Relaxed crystal structures

Ta2NbN3 (P-62m), relaxed in r2SCAN:
{"group": "P-62m", "cell": {"a": 5.097, "c": 2.881}, "sites": [["Nb", "1a", 0, 0, 0], ["Ta", "2c", "1/3", "2/3", 0], ["N", "3g", 0.3391, 0, 0.5]]}

ScTa2N3 (P63/mmc), relaxed in r2SCAN:
{"group": "P6_3/mmc", "cell": {"a": 3.015, "c": 16.346}, "sites": [["Sc", "2a", 0, 0, 0], ["Ta", "4f", "2/3", "1/3", 0.1624], ["N", "4f", "1/3", "2/3", 0.0812], ["N", "2c", "1/3", "2/3", 0.25]]}

TaNb2N3 (P63/mmc), relaxed in r2SCAN:
{"group": "P6_3/mmc", "cell": {"a": 2.954, "c": 17.088}, "sites": [["Ta", "2c", "1/3", "2/3", 0.25], ["Nb", "4f", "1/3", "2/3", 0.0819], ["N", "2a", 0, 0, 0], ["N", "4e", 0, 0, 0.1669]]}

TaNb2N3 (P-6m2), relaxed in r2SCAN:
{"group": "P-6m2", "cell": {"a": 2.947, "c": 8.641}, "sites": [["Ta", "1a", 0, 0, 0], ["Nb", "2g", 0, 0, 0.3334], ["N", "2h", "1/3", "2/3", 0.1652], ["N", "1d", "1/3", "2/3", 0.5]]}

TaNb2N3 (P-6m2), relaxed in PBEsol:
{"group": "P-6m2", "cell": {"a": 2.931, "c": 8.588}, "sites": [["Ta", "1a", 0, 0, 0], ["Nb", "2g", 0, 0, 0.3335], ["N", "2h", "1/3", "2/3", 0.1657], ["N", "1d", "1/3", "2/3", 0.5]]}

Nb2VN3 (P-62m), relaxed in r2SCAN:
{"group": "P-62m", "cell": {"a": 4.998, "c": 2.805}, "sites": [["V", "1a", 0, 0, 0], ["Nb", "2c", "1/3", "2/3", 0], ["N", "3g", 0.3233, 0, 0.5]]}

TiTa2N3 (P-62m), relaxed in PBEsol:
{"group": "P-62m", "cell": {"a": 5.03, "c": 2.812}, "sites": [["Ti", "1a", 0, 0, 0], ["Ta", "2c", "1/3", "2/3", 0], ["N", "3g", 0.3327, 0, 0.5]]}

Ta2MoN3 (P-62m), relaxed in r2SCAN:
{"group": "P-62m", "cell": {"a": 5.058, "c": 2.86}, "sites": [["Mo", "1a", 0, 0, 0], ["Ta", "2c", "1/3", "2/3", 0], ["N", "3g", 0.3399, 0, 0.5]]}

TaNb2N3 (P-6m2), relaxed in r2SCAN:
{"group": "P-6m2", "cell": {"a": 2.947, "c": 17.279}, "sites": [["Ta", "2g", 0, 0, 0.0834], ["Nb", "2g", 0, 0, 0.2501], ["Nb", "2g", 0, 0, 0.4167], ["N", "1c", "1/3", "2/3", 0], ["N", "2h", "1/3", "2/3", 0.1659], ["N", "2h", "1/3", "2/3", 0.3333], ["N", "1d", "1/3", "2/3", 0.5]]}

TaNb2N3 (P-62m), relaxed in r2SCAN:
{"group": "P-62m", "cell": {"a": 5.106, "c": 2.879}, "sites": [["Ta", "1a", 0, 0, 0], ["Nb", "2c", "1/3", "2/3", 0], ["N", "3g", 0.3279, 0, 0.5]]}

Y2UN3 (Immm), relaxed in r2SCAN:
{"group": "Immm", "cell": {"a": 3.46, "b": 4.89, "c": 10.401}, "sites": [["U", "2a", 0, 0, 0], ["Y", "4i", 0, 0, 0.3321], ["N", "2d", 0.5, 0, 0.5], ["N", "4j", 0.5, 0, 0.1587]]}

TaNb2N3 (P-6), relaxed in r2SCAN:
{"group": "P-6", "cell": {"a": 5.218, "c": 2.905}, "sites": [["Ta", "1c", "1/3", "2/3", 0], ["Nb", "1e", "2/3", "1/3", 0], ["Nb", "1b", 0, 0, 0.5], ["N", "3k", 0.3907, -0.0038, 0.5]]}

TaNb2N3 (P-62m), relaxed in r2SCAN:
{"group": "P-62m", "cell": {"a": 5.218, "c": 2.914}, "sites": [["Nb", "2c", "1/3", "2/3", 0], ["Ta", "1b", 0, 0, 0.5], ["N", "3g", 0.3883, 0, 0.5]]}
